Relaxed point defects in AsLaZr4O11Sr3 (P21)

Each is one defect in a periodic cell, named by the atoms that it adds and removes. Nearby atoms may have rearranged, and its site needn't be the most stable one. Unless it was free, the lattice is the bulk crystal's, which may come from another functional.

One interstitial H atom (As8HLa8O88Sr24Zr32, charge +1), loosely relaxed in r2SCAN:
161
Lattice="0 -11.7002 0 11.6383 -5.8501 0.0315 -0.0139 0 17.9524" pbc="T T T"
As 7.349 -14.581 0.026
As 4.268 -11.66 0.021
As 10.136 -11.651 0.049
As 1.53 -8.686 0.038
As 7.38 -8.732 0.025
As 4.258 -5.807 0.013
As 10.088 -5.805 0.034
La 10.231 -14.574 0.863
La 4.446 -8.713 0.86
La 10.278 -8.697 0.889
La 4.436 -2.869 0.887
H 0.772 -6.603 1.905
O 11.279 -15.724 2.71
O 5.978 -13.02 2.734
O 5.463 -9.916 2.695
O 11.274 -9.926 2.721
O 5.938 -7.17 2.695
O 0.294 -7.006 2.652
O 5.486 -4.086 2.709
O 0.125 -1.329 2.696
Zr 4.418 -11.74 2.844
Zr 1.435 -2.972 2.846
Zr 7.261 -14.687 2.861
O 9.038 -13.463 2.941
Zr 10.053 -11.644 2.884
Zr 1.49 -8.936 2.885
Zr 7.228 -8.767 2.855
Zr 4.355 -5.876 2.852
Zr 10.201 -5.866 2.867
O 3.15 -7.622 2.959
O 8.964 -7.575 2.997
O 3.16 -1.747 2.969
O 2.699 -10.476 3.194
O 8.488 -10.431 3.207
O 2.699 -4.592 3.155
O 8.536 -4.579 3.192
O 1.05 -8.626 4.849
Sr 10.121 -14.808 4.91
O 6.947 -14.52 4.889
Sr 1.471 -11.935 4.897
Sr 7.236 -11.877 4.942
O 10.535 -11.687 4.872
O 4.733 -11.629 4.883
Sr 4.366 -8.934 4.884
Sr 10.172 -8.893 4.901
O 6.917 -8.656 4.887
Sr 1.453 -6.005 4.89
Sr 7.27 -6.01 4.883
O 4.726 -5.784 4.879
O 10.569 -5.781 4.895
Sr 4.348 -3.089 4.876
O 1.105 -2.845 4.873
O 2.676 -10.452 6.622
O 8.507 -10.454 6.648
O 3.101 -7.526 6.618
O 8.924 -7.517 6.648
O 2.687 -4.609 6.646
O 8.508 -4.606 6.648
O 3.097 -1.671 6.62
O 8.916 -13.374 6.672
Zr 4.33 -11.702 6.949
Zr 1.448 -8.772 6.936
Zr 4.337 -5.859 6.948
Zr 1.459 -2.94 6.95
Zr 7.269 -14.636 6.969
Zr 10.156 -11.707 6.961
Zr 7.278 -8.773 6.958
Zr 10.162 -5.852 6.966
O 11.417 -15.881 7.238
O 6.004 -12.966 7.238
O 5.603 -10.039 7.213
O 11.416 -10.038 7.221
O 0.191 -7.107 7.232
O 6.004 -7.118 7.249
O 5.596 -4.187 7.219
O 0.191 -1.268 7.219
O 7.677 -14.747 9.005
Sr 10.203 -14.46 9.018
O 3.922 -11.808 8.986
O 9.75 -11.804 9.002
Sr 1.396 -11.529 8.988
Sr 7.219 -11.532 9.003
O 1.858 -8.871 8.975
O 7.686 -8.882 8.998
Sr 4.391 -8.612 9
Sr 10.212 -8.613 9.017
O 3.921 -5.963 8.989
O 9.75 -5.959 9.005
Sr 1.397 -5.69 8.995
Sr 7.223 -5.691 9.008
O 1.865 -3.041 8.985
Sr 4.391 -2.76 9.008
O 11.427 -15.895 10.749
O 6.007 -12.966 10.749
O 5.611 -10.048 10.727
O 6.004 -7.119 10.747
O 5.606 -4.198 10.742
O 0.187 -1.266 10.727
O 11.43 -10.049 10.754
O 0.188 -7.114 10.756
Zr 4.341 -11.702 11.04
Zr 1.45 -8.778 11.031
Zr 4.338 -5.855 11.037
Zr 1.45 -2.922 11.036
Zr 7.267 -14.627 11.058
Zr 10.153 -11.702 11.053
Zr 7.266 -8.774 11.051
Zr 10.16 -5.852 11.058
O 8.929 -13.387 11.349
O 2.686 -10.451 11.325
O 3.107 -7.535 11.336
O 3.113 -1.686 11.333
O 8.504 -10.448 11.356
O 8.928 -7.532 11.353
O 2.691 -4.596 11.354
O 8.51 -4.597 11.366
Sr 10.15 -14.79 13.148
O 6.865 -14.541 13.112
Sr 1.459 -11.834 13.112
Sr 7.269 -11.843 13.13
O 4.7 -11.582 13.099
O 10.507 -11.59 13.112
Sr 4.325 -8.934 13.137
Sr 10.143 -8.944 13.137
O 1.067 -8.728 13.094
O 6.869 -8.701 13.109
Sr 1.444 -5.998 13.096
Sr 7.281 -6.002 13.129
O 4.714 -5.772 13.096
O 10.529 -5.742 13.118
Sr 4.325 -3.104 13.125
O 1.039 -2.83 13.087
O 8.882 -13.325 14.821
O 3.045 -7.454 14.826
O 8.889 -7.478 14.812
O 3.071 -1.621 14.788
O 2.679 -10.478 15.003
O 8.495 -10.479 15.011
O 2.695 -4.61 14.959
O 8.498 -4.626 15.002
Zr 7.236 -14.638 15.145
Zr 4.365 -11.74 15.131
Zr 10.17 -11.741 15.135
Zr 1.414 -8.798 15.126
Zr 7.237 -8.789 15.146
Zr 4.376 -5.888 15.119
Zr 10.176 -5.892 15.143
Zr 1.423 -2.917 15.112
O 0.279 -7.036 15.243
O 11.519 -15.974 15.327
O 6.13 -12.854 15.304
O 5.698 -10.116 15.296
O 11.549 -10.143 15.293
O 6.131 -7.01 15.3
O 5.702 -4.271 15.286
O 0.31 -1.153 15.288
La 1.393 -5.755 16.941
La 1.36 -11.623 17.083
La 7.185 -11.638 17.101
La 7.174 -5.781 17.099
As 1.534 -2.884 17.952

One interstitial H atom (As8HLa8O88Sr24Zr32, charge -1), loosely relaxed in r2SCAN:
161
Lattice="0 -11.7002 0 11.6383 -5.8501 0.0315 -0.0139 0 17.9524" pbc="T T T"
As 1.546 -2.84 0.004
La 4.443 -8.712 0.75
La 10.27 -8.728 0.937
La 4.438 -2.802 0.947
La 10.302 -14.573 0.973
H 2.982 -10.105 1.72
O 11.436 -15.903 2.705
O 5.784 -13.061 2.704
O 11.358 -9.997 2.701
O 5.448 -9.905 2.688
O 0.036 -7.335 2.689
O 5.942 -7.167 2.693
O 5.52 -4.115 2.706
O 0.003 -1.436 2.703
Zr 7.218 -14.592 2.844
Zr 1.59 -8.987 2.841
Zr 7.239 -8.813 2.834
Zr 4.387 -5.872 2.815
Zr 10.24 -11.747 2.852
Zr 4.199 -11.562 2.856
Zr 10.181 -5.866 2.856
Zr 1.435 -2.959 2.856
O 3.128 -7.576 2.982
O 8.88 -7.511 3.022
O 3.04 -1.635 2.981
O 8.868 -13.324 3.054
O 8.589 -10.359 3.138
O 8.601 -4.463 3.125
O 2.76 -4.524 3.156
O 2.697 -10.452 3.817
Sr 10.212 -14.736 4.823
Sr 7.28 -11.841 4.79
Sr 10.144 -8.925 4.845
Sr 1.489 -6.06 4.778
Sr 7.291 -5.989 4.792
Sr 4.354 -3 4.813
O 6.902 -14.527 4.889
O 4.806 -11.648 4.9
O 10.586 -11.622 4.896
Sr 4.384 -8.875 4.916
O 6.931 -8.697 4.878
O 1.094 -8.597 4.888
O 4.728 -5.796 4.869
O 10.486 -5.784 4.899
O 1.08 -2.858 4.886
Sr 1.357 -11.948 5.037
O 8.947 -13.399 6.632
O 8.49 -10.481 6.636
O 2.655 -4.643 6.633
O 3.095 -1.685 6.63
O 8.94 -7.553 6.654
O 3.118 -7.531 6.666
O 8.454 -4.645 6.669
O 2.661 -10.486 6.773
Zr 7.28 -14.616 6.937
Zr 4.353 -11.703 6.913
Zr 10.162 -11.704 6.947
Zr 1.45 -8.771 6.909
Zr 7.281 -8.779 6.943
Zr 4.349 -5.833 6.922
Zr 1.452 -2.966 6.947
Zr 10.126 -5.847 6.962
O 11.412 -15.899 7.213
O 5.601 -10.032 7.24
O 6.006 -7.123 7.226
O 5.594 -4.179 7.234
O 0.18 -1.275 7.231
O 6.007 -12.981 7.28
O 11.411 -10.044 7.281
O 0.169 -7.126 7.27
O 7.7 -14.735 8.995
Sr 10.228 -14.447 8.99
O 3.955 -11.839 8.995
O 9.724 -11.814 9
Sr 1.429 -11.519 8.96
Sr 7.207 -11.522 8.986
O 7.694 -8.887 8.991
O 1.84 -8.842 8.991
Sr 4.37 -8.603 8.966
Sr 10.212 -8.597 9.004
O 9.724 -5.955 9.003
O 3.943 -5.95 8.984
Sr 1.415 -5.707 8.972
Sr 7.204 -5.667 8.972
O 1.885 -3.049 8.984
Sr 4.404 -2.743 8.983
O 11.426 -15.889 10.745
O 5.606 -10.03 10.723
O 11.43 -10.038 10.745
O 0.19 -7.099 10.744
O 6.017 -7.101 10.738
O 5.614 -4.183 10.729
O 0.195 -1.26 10.709
O 6.028 -12.954 10.771
Zr 7.284 -14.624 11.038
Zr 4.347 -11.698 11.025
Zr 10.156 -11.694 11.038
Zr 1.45 -8.768 11.023
Zr 7.267 -8.765 11.035
Zr 10.165 -5.851 11.044
Zr 4.347 -5.846 11.028
Zr 1.455 -2.92 11.026
O 2.693 -10.441 11.33
O 3.114 -7.523 11.335
O 8.938 -7.535 11.345
O 3.113 -1.678 11.342
O 8.941 -13.382 11.356
O 8.505 -10.439 11.354
O 2.699 -4.588 11.351
O 8.517 -4.596 11.365
Sr 10.154 -14.803 13.135
O 6.885 -14.559 13.099
Sr 7.281 -11.853 13.108
Sr 1.464 -11.838 13.106
O 4.719 -11.58 13.085
O 10.524 -11.574 13.099
Sr 4.33 -8.949 13.118
Sr 10.146 -8.945 13.13
O 1.049 -8.687 13.078
O 6.868 -8.677 13.096
Sr 1.453 -5.993 13.092
Sr 7.281 -5.986 13.127
O 10.535 -5.757 13.103
O 4.723 -5.739 13.089
Sr 4.343 -3.095 13.113
O 1.041 -2.832 13.082
O 8.9 -13.318 14.798
O 3.083 -7.468 14.785
O 8.896 -7.469 14.797
O 3.079 -1.62 14.774
O 2.691 -10.467 14.962
O 8.506 -10.465 14.974
O 2.694 -4.609 14.953
O 8.519 -4.62 14.989
Zr 7.25 -14.633 15.136
Zr 4.371 -11.742 15.115
Zr 10.187 -11.734 15.126
Zr 1.421 -8.773 15.117
Zr 7.243 -8.78 15.131
Zr 4.367 -5.881 15.117
Zr 10.19 -5.891 15.139
Zr 1.426 -2.923 15.115
O 0.32 -6.982 15.229
O 11.533 -15.972 15.274
O 6.15 -12.851 15.251
O 5.707 -10.107 15.276
O 11.531 -10.109 15.292
O 6.134 -7.001 15.296
O 5.726 -4.273 15.277
O 0.33 -1.14 15.276
La 1.359 -5.746 17.044
La 1.37 -11.599 17.066
La 7.199 -11.629 17.064
La 7.176 -5.769 17.098
As 4.3 -11.693 17.9
As 1.485 -8.656 17.898
As 4.25 -5.761 17.948
As 7.366 -14.561 17.97
As 10.087 -11.677 17.971
As 7.384 -8.73 17.957
As 10.085 -5.812 17.975
